Relaxed structures from a DFT study of Ag on Ta's site in Ta2O5 (C2/c)

They can include metastable forms and reference structures, such as a clean host or a free molecule. Learned potentials proposed many of the starting structures, and made any amorphous part.

A periodic cell (1 Ag, 120 O and 47 Ta atoms, charge +3, atomic moments summing to 0.9 μB), relaxed in r2SCAN:
168
Lattice="-12.8228 0 -0.0563 -3.7247 7.3006 -10.7666 -3.7247 -7.3006 -10.7666" pbc="T T T"
O -17.807 -0.354 -20.925
O -10.581 -0.383 -19.523
O -13.059 0.292 -19.044
O -16.007 -0.252 -18.716
O -12.098 -2.069 -18.187
O -18.457 0.354 -17.953
Ta -10.241 -1.233 -17.555
O -8.473 -0.478 -17.573
Ta -16.584 1.282 -17.603
O -14.824 1.996 -17.557
Ta -13.047 1.269 -17.48
Ta -6.708 -1.21 -17.393
O -17.664 -2.075 -16.86
O -11.252 0.354 -16.876
O -17.641 2.805 -16.893
O -13.789 -0.235 -16.411
O -7.388 -2.702 -16.29
O -7.339 2.168 -16.312
O -10.221 2.726 -16.06
O -10.221 -2.154 -15.979
O -16.557 0.349 -15.991
O -12.754 -2.734 -15.495
O -12.734 2.103 -15.523
O -6.33 -0.344 -15.446
Ta -17.273 -1.13 -14.995
Ta -10.973 -3.654 -14.893
Ta -10.89 1.248 -14.934
O -15.536 2.94 -14.864
Ta -17.306 3.642 -14.942
O -9.188 -4.392 -14.814
O -15.528 -1.92 -14.837
Ta -13.774 -1.148 -14.833
O -9.126 0.506 -14.838
Ta -13.758 3.648 -14.767
Ta -7.443 -3.703 -14.747
Ta -7.357 1.223 -14.732
O -5.478 -2.763 -14.18
O -11.915 -0.322 -14.188
O -5.502 2.093 -14.151
O -11.926 4.542 -14.183
O -14.42 0.313 -13.675
O -14.434 5.143 -13.661
O -7.982 -2.175 -13.605
O -8.02 2.713 -13.619
O -14.486 -4.623 -13.538
O -17.344 -5.138 -13.375
O -17.327 -0.286 -13.355
O -10.905 2.19 -13.356
O -17.339 4.599 -13.366
O -10.936 -2.671 -13.332
O -13.43 -2.009 -12.876
O -6.994 -4.51 -12.772
O -6.996 0.351 -12.782
O -13.417 2.796 -12.82
O -7.025 5.233 -12.79
Ta -5.179 -3.5 -12.45
Ta -11.51 -1.095 -12.274
Ta -11.595 -6.1 -12.222
Ta -5.164 1.259 -12.204
O -16.209 1.948 -12.169
Ta -11.589 3.692 -12.223
Ta -5.198 6.095 -12.214
Ta -8.059 -6.081 -12.092
O -9.828 -5.347 -12.136
Ta -14.317 -3.446 -12.126
O -16.207 -3.038 -12.095
O -9.754 -0.442 -12.135
Ta -14.433 1.254 -12.079
O -9.807 4.393 -12.136
Ta -14.468 6.096 -12.081
Ta -7.988 -1.185 -12.044
Ta -8.04 3.677 -12.044
O -12.777 -4.575 -11.45
O -12.582 0.373 -11.514
O -6.181 2.798 -11.46
O -12.613 5.232 -11.485
O -6.153 -2.134 -11.441
O -15.079 -0.292 -10.985
O -15.122 4.6 -10.966
O -3.851 -5.524 -10.865
O -8.694 -2.679 -10.939
O -8.696 2.173 -10.931
O -8.672 7.071 -10.901
O -11.648 -2.15 -10.734
O -11.59 2.718 -10.661
O -11.57 -7.007 -10.633
O -4.941 -4.659 -10.629
O -5.17 0.283 -10.633
O -5.194 5.18 -10.612
O -7.634 -5.147 -10.091
O -14.175 -2.862 -10.146
O -7.671 -0.341 -10.103
O -14.101 2.095 -10.134
O -7.702 4.531 -10.098
O -3.983 -6.544 -9.896
Ta -12.241 -3.608 -9.573
Ta -6.126 -6.124 -9.475
O -10.475 -4.332 -9.483
Ta -5.827 -1.184 -9.495
O -10.481 0.503 -9.461
Ta -12.254 1.221 -9.54
Ta -5.851 3.644 -9.513
O -10.523 5.352 -9.473
Ta -12.316 6.094 -9.532
O -4.065 -1.927 -9.42
Ta -15.126 -1.205 -9.381
Ta -8.705 1.211 -9.36
O -4.074 2.954 -9.412
Ta -15.115 3.643 -9.388
Ta -8.776 6.022 -9.364
Ta -8.745 -3.53 -9.311
Ag -14.914 -6.071 -9.234
O -6.847 -2.757 -8.781
O -13.278 -0.341 -8.826
O -6.869 2.1 -8.771
O -13.282 4.526 -8.795
O -13.175 -5.185 -8.749
O -2.954 -4.575 -8.271
O -9.392 -2.087 -8.247
O -2.974 0.291 -8.235
O -9.385 2.709 -8.24
O -2.941 5.19 -8.236
O -5.833 -5.142 -7.972
O -12.246 -2.663 -8.002
O -12.269 2.17 -7.964
O -5.84 -0.247 -7.919
O -5.866 4.592 -7.927
O -14.756 -2.076 -7.456
O -8.324 -4.481 -7.448
O -8.36 0.37 -7.402
O -14.786 2.8 -7.437
Ta -12.948 -1.178 -6.861
Ta -12.936 3.678 -6.85
Ta -6.499 -3.568 -6.838
O -4.707 -2.927 -6.775
O -11.165 -0.455 -6.763
Ta -6.531 1.267 -6.817
O -11.164 4.39 -6.762
Ta -2.934 -3.646 -6.665
Ta -2.984 1.258 -6.655
O -4.751 1.969 -6.725
Ta -9.396 3.673 -6.673
Ta -9.402 -1.13 -6.624
O -7.52 -2.061 -6.093
O -13.96 0.364 -6.126
O -7.552 2.808 -6.076
O -10.029 -2.682 -5.575
O -3.637 -0.263 -5.549
O -10.062 2.207 -5.511
O -12.934 -2.144 -5.295
O -12.949 2.708 -5.279
O -6.538 0.298 -5.247
O -2.616 -2.783 -4.729
O -9.045 -0.317 -4.722
O -2.645 2.099 -4.696
Ta -13.613 1.194 -4.193
O -5.415 -1.933 -4.066
Ta -7.178 -1.221 -4.148
O -11.842 0.495 -4.083
Ta -3.626 -1.247 -3.995
Ta -10.078 1.214 -3.955
O -1.821 -0.34 -3.39
O -8.243 2.119 -3.372
O -4.334 0.279 -2.88
O -7.199 -0.262 -2.558
O -9.712 0.348 -2.039
O -12.513 -0.502 -1.455
O -2.463 0.394 -0.693

A periodic cell (50 O and 20 Ta atoms), relaxed in HSE06:
70
Lattice="6.4114 -7.3006 0.0282 -7.7548 -2.4335 5.341 -5.068 -7.3006 -5.3974" pbc="T T T"
Ta -0.775 -13.4 -4.124
O -5.405 -6.771 -4.056
Ta -3.624 -10.962 -3.958
Ta -3.624 -6.095 -3.958
O -1.787 -14.937 -3.376
O -1.786 -10.07 -3.376
O 2.126 -11.909 -2.796
O -4.285 -9.476 -2.825
O -0.783 -12.426 -2.573
O -7.194 -9.993 -2.601
O -0.783 -7.559 -2.573
O -3.282 -11.832 -2.022
O 3.13 -9.399 -1.994
O -3.282 -6.965 -2.022
Ta -7.856 -8.506 -1.467
O -6.075 -12.697 -1.369
Ta -1.444 -10.94 -1.439
O -6.075 -7.83 -1.369
Ta -1.444 -6.072 -1.439
Ta -4.293 -13.369 -1.273
O 0.337 -10.264 -1.341
Ta -4.293 -8.502 -1.273
O 0.337 -5.397 -1.341
Ta 2.118 -10.935 -1.245
Ta 2.118 -6.068 -1.245
O -2.455 -14.263 -0.692
O -8.866 -11.829 -0.72
O -2.455 -9.396 -0.692
O 3.956 -6.962 -0.664
O -2.455 -4.529 -0.692
O -4.953 -14.865 -0.144
O -4.952 -9.998 -0.145
O 1.459 -7.565 -0.116
O -4.952 -5.131 -0.144
O 1.459 -2.697 -0.116
O -7.87 -14.337 0.088
O -1.459 -11.904 0.116
O -7.87 -9.47 0.088
O -1.459 -7.037 0.116
O -1.459 -2.17 0.116
O -10.368 -10.072 0.636
O -3.956 -12.506 0.664
O -3.956 -7.639 0.664
O 2.455 -5.205 0.692
O -3.956 -2.772 0.664
Ta -8.53 -10.966 1.217
Ta -2.118 -8.533 1.245
Ta -8.53 -6.099 1.217
Ta -2.118 -3.666 1.245
O -6.748 -11.638 1.313
O -0.336 -9.205 1.341
O -6.748 -6.771 1.313
O -0.337 -4.338 1.341
Ta -4.967 -10.962 1.411
Ta 1.444 -8.529 1.439
Ta -4.967 -6.095 1.411
O -3.13 -10.07 1.993
O -9.541 -7.636 1.965
O -3.13 -5.202 1.993
O -5.629 -9.476 2.544
O -5.628 -4.609 2.545
O 0.783 -7.042 2.573
O -2.126 -7.559 2.797
O -8.538 -5.126 2.768
O -4.625 -6.965 3.348
O -4.625 -2.098 3.348
Ta -2.788 -10.939 3.93
Ta -2.788 -6.072 3.93
O -1.007 -10.264 4.028
Ta -5.637 -3.635 4.096

A periodic cell (1 Ag, 50 O and 19 Ta atoms, charge +4), relaxed in HSE06:
70
Lattice="6.4114 -7.3006 0.0282 -7.7548 -2.4335 5.341 -5.068 -7.3006 -5.3974" pbc="T T T"
O 1.159 -13.901 -4.482
Ta -1.068 -13.412 -4.051
Ta -3.655 -10.781 -3.951
Ag -3.421 -6.123 -3.707
O -1.792 -14.96 -3.315
O -1.758 -10.077 -3.338
O -4.271 -9.336 -2.878
O 2.144 -11.937 -2.816
O -0.753 -12.436 -2.565
O -7.184 -10.008 -2.56
O -0.774 -7.562 -2.495
O -3.268 -11.773 -2.099
O 3.154 -9.4 -2.009
O -3.266 -6.917 -1.825
Ta -4.156 -13.217 -1.365
Ta -1.355 -10.84 -1.441
Ta -7.867 -8.58 -1.425
O -6.1 -7.811 -1.395
O -6.029 -12.82 -1.302
O 0.412 -10.247 -1.325
Ta 2.18 -6.097 -1.301
Ta -1.318 -6.044 -1.348
O 0.425 -5.347 -1.286
Ta 2.186 -10.973 -1.201
Ta -4.376 -8.558 -1.172
O -8.816 -11.893 -0.674
O -2.438 -9.401 -0.69
O -2.398 -4.488 -0.657
O -2.646 -14.358 -0.643
O 4.009 -6.906 -0.647
O -4.957 -10.079 -0.175
O 1.455 -2.684 -0.181
O 1.527 -7.505 -0.059
O -4.937 -5.135 -0.131
O -6.445 -15.336 -0.025
O -1.52 -11.948 0.047
O -7.807 -9.474 0.149
O -1.395 -2.057 0.136
O -7.472 -14.489 0.157
O -1.425 -7.027 0.184
O -4.038 -12.633 0.638
O -10.31 -10.075 0.624
O -3.959 -7.65 0.645
O -3.926 -2.761 0.643
O 2.552 -5.12 0.706
Ta -8.538 -6.07 1.184
Ta -2.035 -3.527 1.182
O -6.755 -11.679 1.348
Ta -8.526 -10.925 1.271
O -0.351 -9.26 1.293
Ta -2.122 -8.535 1.256
O -6.772 -6.807 1.268
Ta -5.003 -11.042 1.438
Ta 1.382 -8.562 1.438
Ta -5.041 -6.11 1.409
O -0.3 -4.3 1.369
O -3.148 -10.084 1.982
O -3.039 -5.174 1.983
O -9.456 -7.655 2.066
O -5.637 -9.484 2.503
O -5.568 -4.614 2.528
O 0.78 -7.089 2.626
O -2.12 -7.591 2.827
O -8.53 -5.127 2.753
O -4.555 -6.956 3.347
O -4.607 -2.108 3.334
Ta -2.762 -5.918 3.682
Ta -2.763 -10.913 3.854
O -0.976 -10.254 3.931
Ta -5.631 -3.627 4.087

A periodic cell (1 Ag, 50 O and 19 Ta atoms, charge +3, net moment 1 μB), relaxed in HSE06:
70
Lattice="6.4114 -7.3006 0.0282 -7.7548 -2.4335 5.341 -5.068 -7.3006 -5.3974" pbc="T T T"
O 1.108 -13.743 -4.501
Ta -1.111 -13.44 -4.06
Ta -3.669 -10.774 -3.941
Ag -3.329 -6.071 -3.849
O -1.8 -14.985 -3.304
O -1.759 -10.088 -3.349
O -4.271 -9.34 -2.87
O 2.232 -11.922 -2.849
O -0.756 -12.444 -2.593
O -7.187 -10.02 -2.556
O -0.779 -7.605 -2.492
O -3.273 -11.781 -2.1
O 3.17 -9.401 -1.989
O -3.216 -7.001 -1.692
Ta -4.156 -13.224 -1.359
Ta -1.35 -10.849 -1.441
Ta -7.837 -8.579 -1.416
O -6.084 -7.807 -1.394
O -6.04 -12.833 -1.306
Ta 2.205 -11 -1.262
O 0.418 -10.272 -1.331
Ta -1.414 -6.135 -1.319
Ta 2.125 -6.078 -1.297
O 0.37 -5.402 -1.314
Ta -4.298 -8.462 -1.197
O -8.81 -11.888 -0.689
O -2.412 -9.416 -0.661
O -2.389 -4.495 -0.659
O -2.635 -14.365 -0.649
O 4.002 -6.902 -0.639
O -4.921 -5.161 -0.16
O 1.461 -2.685 -0.179
O -4.912 -10.051 -0.146
O -6.555 -15.173 -0.028
O -1.504 -11.966 0.032
O 1.528 -7.513 -0.046
O -7.614 -14.415 0.115
O -7.786 -9.474 0.157
O -1.388 -2.041 0.155
O -1.371 -7.023 0.273
O -4.024 -12.634 0.638
O -10.279 -10.094 0.571
O -3.926 -2.768 0.644
O -3.966 -7.683 0.744
O 2.506 -5.138 0.71
Ta -8.534 -6.075 1.202
Ta -2.042 -3.512 1.164
O -6.749 -11.685 1.323
Ta -8.518 -10.941 1.26
O -0.353 -9.285 1.322
Ta -2.128 -8.53 1.281
O -6.77 -6.812 1.262
Ta -4.993 -11.012 1.409
Ta 1.379 -8.591 1.438
Ta -5.037 -6.115 1.389
O -0.309 -4.296 1.364
O -3.048 -5.174 1.942
O -3.137 -10.095 2.005
O -9.401 -7.672 2.045
O -5.641 -9.5 2.525
O -5.565 -4.621 2.522
O 0.781 -7.104 2.641
O -8.511 -5.118 2.761
O -2.131 -7.602 2.865
O -4.603 -2.117 3.33
O -4.574 -6.944 3.36
Ta -2.784 -5.892 3.643
Ta -2.779 -10.901 3.86
O -0.986 -10.238 3.958
Ta -5.64 -3.62 4.078

A periodic cell (1 Ag, 50 O and 19 Ta atoms, charge +2, net moment 2 μB), relaxed in HSE06:
70
Lattice="6.4114 -7.3006 0.0282 -7.7548 -2.4335 5.341 -5.068 -7.3006 -5.3974" pbc="T T T"
O 1.03 -14.079 -4.446
Ta -1.164 -13.231 -4.151
Ta -3.705 -10.724 -3.945
Ag -3.239 -6.026 -3.836
O -1.778 -14.911 -3.362
O -1.778 -10.051 -3.375
O 2.247 -11.916 -2.865
O -4.294 -9.295 -2.861
O -0.792 -12.425 -2.562
O -7.185 -9.979 -2.566
O -0.78 -7.589 -2.525
O -3.285 -11.718 -2.089
O 3.16 -9.408 -2.003
O -3.212 -6.977 -1.727
Ta -1.348 -10.819 -1.469
Ta -7.822 -8.511 -1.474
Ta -4.139 -13.192 -1.362
O 0.431 -10.263 -1.36
O -6.066 -7.764 -1.381
Ta 2.206 -11 -1.257
Ta -1.403 -6.139 -1.309
Ta 2.103 -6.097 -1.348
O 0.36 -5.387 -1.326
O -6.01 -12.871 -1.243
Ta -4.292 -8.436 -1.184
O -2.605 -14.314 -0.654
O -8.846 -11.805 -0.735
O -2.403 -9.383 -0.669
O 3.948 -6.935 -0.657
O -2.398 -4.523 -0.652
O -4.907 -10.048 -0.175
O -4.895 -5.164 -0.165
O 1.457 -2.643 -0.174
O 1.485 -7.538 -0.109
O -6.212 -15.815 0.033
O -1.481 -11.9 0.035
O -7.965 -14.296 0.143
O -7.8 -9.424 0.108
O -1.436 -2.135 0.139
O -1.374 -7.03 0.276
O -3.994 -12.616 0.631
O -10.273 -10.051 0.576
O -3.936 -2.774 0.645
O -3.938 -7.683 0.741
O 2.31 -5.152 0.726
Ta -8.499 -10.911 1.211
Ta -8.448 -6.041 1.187
O -6.741 -11.662 1.286
O -0.316 -9.252 1.342
Ta -2.1 -8.562 1.311
O -6.702 -6.765 1.281
Ta -2.113 -3.642 1.253
Ta -4.965 -11.015 1.378
Ta 1.434 -8.538 1.424
Ta -4.928 -6.087 1.423
O -0.333 -4.289 1.404
O -3.144 -10.105 1.984
O -3.077 -5.212 2.029
O -9.321 -7.618 2.064
O -5.659 -9.503 2.472
O -5.578 -4.581 2.491
O 0.8 -7.063 2.629
O -8.515 -5.118 2.752
O -2.131 -7.618 2.884
O -4.601 -2.07 3.326
O -4.624 -6.963 3.361
Ta -2.813 -10.957 3.914
O -0.999 -10.307 3.931
Ta -2.774 -6.066 3.942
Ta -5.6 -3.605 4.038

A periodic cell (1 Ag, 50 O and 19 Ta atoms, charge +1, net moment 1 μB), relaxed in HSE06:
70
Lattice="6.4114 -7.3006 0.0282 -7.7548 -2.4335 5.341 -5.068 -7.3006 -5.3974" pbc="T T T"
Ta -0.682 -13.42 -4.113
Ta -3.611 -10.952 -4.008
O -5.346 -6.837 -4.037
Ag -3.534 -6.101 -3.782
O -1.772 -14.929 -3.373
O -1.79 -10.068 -3.372
O 2.082 -11.892 -2.841
O -4.286 -9.477 -2.834
O -0.778 -12.409 -2.577
O -7.202 -10.004 -2.59
O -0.808 -7.546 -2.56
O -3.288 -11.808 -2.05
O 3.124 -9.405 -2.001
O -3.315 -6.908 -1.984
Ta -1.408 -10.898 -1.476
Ta -7.866 -8.527 -1.489
O -6.102 -7.824 -1.367
Ta -1.392 -6.057 -1.41
Ta -4.245 -13.27 -1.306
O -6.067 -12.745 -1.329
O 0.359 -10.243 -1.341
Ta -4.342 -8.556 -1.263
O 0.364 -5.366 -1.325
Ta 2.133 -10.956 -1.227
Ta 2.146 -6.068 -1.221
O -2.58 -14.316 -0.664
O -8.881 -11.826 -0.705
O -2.464 -9.389 -0.71
O -2.449 -4.524 -0.688
O 3.97 -6.962 -0.648
O -5.002 -15.058 -0.228
O -4.977 -10.024 -0.154
O 1.436 -2.692 -0.155
O 1.457 -7.545 -0.109
O -4.963 -5.131 -0.146
O -7.83 -14.357 0.088
O -1.496 -11.917 0.073
O -7.871 -9.46 0.087
O -1.463 -7.037 0.118
O -1.459 -2.175 0.116
O -10.387 -10.093 0.627
O -3.965 -7.637 0.639
O -3.961 -2.775 0.636
O -4.005 -12.543 0.651
O 2.483 -5.185 0.688
Ta -8.55 -10.931 1.213
Ta -2.134 -8.543 1.248
Ta -8.534 -6.069 1.179
Ta -2.109 -3.676 1.245
O -6.771 -11.635 1.325
O -0.342 -9.2 1.325
O -6.766 -6.772 1.292
O -0.331 -4.345 1.346
Ta -4.999 -10.971 1.435
Ta 1.432 -8.518 1.442
Ta -4.982 -6.094 1.415
O -3.144 -10.082 1.98
O -9.545 -7.654 1.988
O -3.127 -5.201 1.994
O -5.632 -4.606 2.538
O -5.625 -9.477 2.556
O 0.779 -7.047 2.599
O -2.142 -7.555 2.786
O -8.559 -5.141 2.752
O -4.618 -6.959 3.344
O -4.632 -2.096 3.323
Ta -2.802 -10.95 3.929
Ta -2.807 -6.072 3.938
O -1.03 -10.257 3.978
Ta -5.672 -3.608 4.084

A periodic cell (1 Ag, 50 O and 19 Ta atoms), relaxed in HSE06:
70
Lattice="6.4114 -7.3006 0.0282 -7.7548 -2.4335 5.341 -5.068 -7.3006 -5.3974" pbc="T T T"
Ta -0.67 -13.418 -4.128
O -5.333 -6.811 -4.071
Ta -3.619 -10.991 -3.961
Ag -3.521 -6.054 -3.836
O -1.761 -14.936 -3.389
O -1.789 -10.073 -3.37
O 2.089 -11.875 -2.853
O -4.284 -9.492 -2.818
O -0.764 -12.43 -2.577
O -7.191 -9.997 -2.608
O -0.802 -7.546 -2.569
O -3.282 -11.859 -2.012
O 3.12 -9.398 -1.998
O -3.298 -6.921 -2.001
Ta -1.467 -10.951 -1.474
Ta -7.863 -8.508 -1.475
O -6.086 -12.683 -1.369
O 0.329 -10.274 -1.359
O -6.082 -7.828 -1.379
Ta -1.423 -6.061 -1.416
Ta -4.313 -8.522 -1.277
O 0.349 -5.384 -1.337
Ta -4.329 -13.43 -1.207
Ta 2.104 -10.942 -1.242
Ta 2.137 -6.062 -1.227
O -2.442 -14.264 -0.679
O -8.877 -11.82 -0.708
O -2.457 -9.39 -0.7
O 3.969 -6.959 -0.658
O -2.457 -4.527 -0.701
O -5.006 -14.94 -0.202
O -4.962 -9.995 -0.139
O 1.461 -7.559 -0.118
O -4.959 -5.131 -0.148
O 1.457 -2.694 -0.105
O -7.863 -14.334 0.088
O -1.456 -11.881 0.127
O -7.86 -9.467 0.084
O -1.456 -7.036 0.118
O -1.459 -2.17 0.114
O -10.372 -10.079 0.619
O -3.965 -2.781 0.629
O -3.973 -12.52 0.666
O -3.954 -7.63 0.651
O 2.47 -5.205 0.687
Ta -8.552 -10.942 1.216
Ta -2.123 -8.543 1.248
Ta -8.508 -6.063 1.178
Ta -2.114 -3.666 1.242
O -6.764 -11.63 1.315
O -0.333 -9.195 1.335
O -6.748 -6.776 1.312
O -0.34 -4.352 1.328
Ta -4.991 -10.963 1.421
Ta 1.447 -8.51 1.447
Ta -4.967 -6.088 1.419
O -3.132 -10.078 1.987
O -9.53 -7.639 1.965
O -3.133 -5.198 1.993
O -5.619 -9.475 2.555
O 0.785 -7.055 2.59
O -5.627 -4.609 2.556
O -2.137 -7.549 2.785
O -8.55 -5.142 2.765
O -4.623 -6.96 3.343
O -4.616 -2.104 3.33
Ta -2.799 -10.951 3.924
Ta -2.791 -6.058 3.934
O -1.027 -10.261 3.988
Ta -5.669 -3.612 4.11

A periodic cell (1 Ag, 50 O and 19 Ta atoms, charge -1, net moment 1 μB), relaxed in HSE06:
70
Lattice="6.4114 -7.3006 0.0282 -7.7548 -2.4335 5.341 -5.068 -7.3006 -5.3974" pbc="T T T"
Ta -0.698 -13.431 -4.133
O -5.471 -6.91 -4.075
Ta -3.622 -10.996 -3.96
Ag -3.52 -6.101 -3.859
O -1.792 -14.942 -3.376
O -1.788 -10.074 -3.386
O 2.11 -11.871 -2.842
O -4.284 -9.485 -2.826
O -0.759 -12.432 -2.57
O -7.179 -9.985 -2.614
O -0.783 -7.551 -2.577
O -3.278 -11.856 -2.021
O 3.143 -9.388 -2.006
O -3.278 -6.936 -2.014
Ta -1.452 -10.969 -1.477
Ta -7.852 -8.505 -1.472
O -6.075 -12.682 -1.365
O 0.334 -10.261 -1.371
O -6.073 -7.829 -1.367
Ta -1.41 -6.04 -1.447
Ta 2.11 -10.939 -1.275
Ta -4.297 -8.513 -1.287
O 0.362 -5.378 -1.318
Ta -4.326 -13.46 -1.202
Ta 2.139 -6.062 -1.238
O -2.423 -14.258 -0.671
O -8.857 -11.837 -0.722
O -2.455 -9.387 -0.708
O 3.954 -6.955 -0.674
O -2.45 -4.521 -0.699
O -4.979 -14.931 -0.2
O -4.943 -5.119 -0.153
O -4.948 -9.991 -0.144
O 1.464 -7.567 -0.128
O 1.453 -2.703 -0.113
O -7.858 -14.345 0.082
O -1.431 -11.866 0.121
O -7.841 -9.473 0.078
O -1.452 -7.032 0.1
O -1.453 -2.168 0.099
O -10.322 -10.116 0.59
O -3.945 -7.622 0.643
O -3.953 -2.77 0.64
O -3.946 -12.514 0.668
O 2.439 -5.201 0.668
Ta -8.543 -10.952 1.212
Ta -2.107 -8.529 1.222
Ta -8.488 -6.063 1.21
Ta -2.118 -3.655 1.232
O -6.744 -11.634 1.301
O -0.331 -9.2 1.333
O -6.716 -6.76 1.308
O -0.345 -4.343 1.327
Ta -4.975 -10.96 1.412
Ta 1.451 -8.51 1.442
Ta -4.949 -6.074 1.411
O -3.129 -10.057 1.984
O -9.387 -7.572 2.033
O -3.112 -5.195 1.991
O -5.625 -9.473 2.542
O 0.784 -7.049 2.575
O -5.603 -4.605 2.556
O -2.123 -7.548 2.774
O -8.5 -5.079 2.762
O -4.611 -6.966 3.335
O -4.608 -2.103 3.335
Ta -2.776 -10.929 3.921
Ta -2.773 -6.068 3.932
O -1.004 -10.237 4.002
Ta -5.653 -3.618 4.12

A periodic cell (1 Ag, 50 O and 19 Ta atoms, charge -2, net moment 2 μB), relaxed in HSE06:
70
Lattice="6.4114 -7.3006 0.0282 -7.7548 -2.4335 5.341 -5.068 -7.3006 -5.3974" pbc="T T T"
Ta -0.697 -13.433 -4.134
O -5.483 -6.898 -4.079
Ta -3.628 -10.996 -3.947
Ag -3.568 -6.098 -3.878
O -1.789 -14.944 -3.372
O -1.783 -10.079 -3.387
O 2.054 -11.813 -2.802
O -4.28 -9.47 -2.828
O -0.76 -12.433 -2.565
O -7.183 -9.987 -2.604
O -0.798 -7.558 -2.578
O -3.271 -11.82 -2.039
O 3.135 -9.374 -1.991
O -3.272 -6.97 -1.885
Ta -1.463 -10.98 -1.467
Ta -7.855 -8.5 -1.469
O -6.094 -12.639 -1.399
O -6.078 -7.825 -1.357
Ta -1.468 -6.065 -1.439
Ta 2.084 -10.925 -1.259
O 0.306 -10.238 -1.331
Ta -4.294 -8.504 -1.278
O 0.333 -5.404 -1.324
Ta -4.361 -13.466 -1.222
Ta 2.11 -6.062 -1.234
O -2.433 -14.257 -0.68
O -8.843 -11.852 -0.744
O -2.458 -9.399 -0.684
O 3.949 -6.955 -0.672
O -2.462 -4.518 -0.686
O -5.009 -14.891 -0.317
O -4.949 -9.993 -0.129
O 1.468 -7.587 -0.14
O -4.956 -5.119 -0.132
O 1.45 -2.718 -0.116
O -7.86 -14.34 0.087
O -1.449 -11.887 0.125
O -7.835 -9.469 0.079
O -1.438 -7.031 0.131
O -1.458 -2.173 0.103
O -10.285 -10.178 0.557
O -3.961 -12.515 0.661
O -3.958 -7.64 0.687
O 2.428 -5.205 0.666
O -3.95 -2.761 0.681
Ta -8.564 -10.952 1.206
Ta -2.114 -8.534 1.228
Ta -8.525 -6.088 1.216
Ta -2.133 -3.656 1.241
O -6.748 -11.637 1.294
O -6.742 -6.767 1.316
O -0.351 -4.334 1.329
Ta -4.988 -10.969 1.419
O -0.334 -9.205 1.353
Ta -4.971 -6.083 1.424
Ta 1.442 -8.499 1.453
O -3.129 -10.066 1.995
O -9.44 -7.588 2.027
O -3.116 -5.207 1.986
O -5.632 -9.473 2.544
O 0.799 -6.997 2.511
O -5.6 -4.619 2.565
O -2.126 -7.561 2.786
O -8.525 -5.094 2.763
O -4.624 -6.973 3.345
O -4.618 -2.093 3.339
Ta -2.788 -10.93 3.927
Ta -2.77 -6.072 3.931
O -1.009 -10.254 4.004
Ta -5.652 -3.621 4.14

A periodic cell (1 Ag, 50 O and 19 Ta atoms, charge -3, net moment 1 μB), relaxed in HSE06:
70
Lattice="6.4114 -7.3006 0.0282 -7.7548 -2.4335 5.341 -5.068 -7.3006 -5.3974" pbc="T T T"
Ta -0.731 -13.449 -4.142
O -5.662 -7.077 -4.083
Ta -3.625 -10.999 -3.945
Ag -3.593 -6.156 -3.918
O -1.77 -10.082 -3.408
O -1.845 -14.945 -3.341
O 2.089 -11.796 -2.814
O -4.271 -9.465 -2.832
O -7.171 -9.971 -2.61
O -0.784 -7.565 -2.58
O -0.734 -12.444 -2.548
O -3.255 -11.811 -2.056
O 3.157 -9.363 -1.999
O -3.258 -6.973 -1.891
Ta -1.434 -10.99 -1.488
Ta -7.845 -8.489 -1.472
Ta -1.466 -6.055 -1.466
O -6.085 -12.635 -1.393
O 0.324 -10.221 -1.356
Ta 2.104 -10.923 -1.285
Ta -4.274 -8.497 -1.284
O -6.068 -7.827 -1.341
O 0.342 -5.409 -1.288
Ta -4.354 -13.479 -1.217
Ta 2.111 -6.059 -1.244
O -8.821 -11.868 -0.755
O -2.414 -14.244 -0.671
O -2.449 -9.391 -0.695
O 3.93 -6.952 -0.69
O -2.457 -4.519 -0.681
O -4.99 -14.888 -0.328
O -4.933 -9.99 -0.133
O 1.471 -7.596 -0.144
O -4.939 -5.11 -0.143
O 1.45 -2.719 -0.121
O -7.838 -14.359 0.084
O -1.411 -11.85 0.118
O -7.825 -9.469 0.073
O -1.425 -7.029 0.129
O -1.455 -2.192 0.074
O -10.245 -10.212 0.539
O 2.394 -5.2 0.647
O -3.936 -12.505 0.663
O -3.949 -7.633 0.679
O -3.94 -2.752 0.697
Ta -8.544 -10.959 1.199
Ta -2.097 -8.522 1.204
Ta -8.504 -6.062 1.22
Ta -2.135 -3.647 1.237
O -6.723 -11.64 1.278
O -6.711 -6.742 1.302
O -0.351 -4.323 1.337
Ta -4.967 -10.961 1.415
O -0.334 -9.22 1.355
Ta -4.948 -6.068 1.415
Ta 1.443 -8.498 1.453
O -3.129 -10.042 1.995
O -3.096 -5.205 1.985
O -9.278 -7.519 2.109
O -5.645 -9.471 2.531
O 0.777 -6.995 2.503
O -5.579 -4.614 2.559
O -8.483 -5.022 2.745
O -2.117 -7.563 2.778
O -4.616 -6.976 3.338
O -4.614 -2.095 3.35
Ta -2.766 -10.906 3.925
Ta -2.752 -6.088 3.933
O -0.987 -10.23 4.022
Ta -5.637 -3.626 4.142
